Relaxed surfaces of Sr3Fe2O5Cl2 (I4/mmm)

Miller indices refer to the conventional cell with roughly a = 3.9 Å, c = 22.8 Å. A slab's termination, or an adsorbate's site, needn't be the most stable one. Unless it was free, the lattice is the bulk crystal's, which may come from another functional.

A (001) slab (4 Cl, 4 Fe, 10 O and 6 Sr atoms), relaxed in r2SCAN+U:
24
Lattice="5.5898 0 0 0 5.5897 0 0 0 25.1625" pbc="T T F"
Cl 0 0 7.663
Cl 2.795 2.795 7.663
Sr 2.795 0 8.865
Sr 0 2.795 8.865
O 1.397 1.397 10.444
O 4.192 1.397 10.444
O 1.397 4.192 10.444
O 4.192 4.192 10.444
Fe 0 0 10.7
Fe 2.795 2.795 10.7
O 0 0 12.581
Sr 2.795 0 12.581
Sr 0 2.795 12.581
O 2.795 2.795 12.581
Fe 0 0 14.462
Fe 2.795 2.795 14.462
O 1.397 1.397 14.718
O 4.192 1.397 14.718
O 1.397 4.192 14.718
O 4.192 4.192 14.718
Sr 2.795 0 16.297
Sr 0 2.795 16.297
Cl 0 0 17.5
Cl 2.795 2.795 17.5
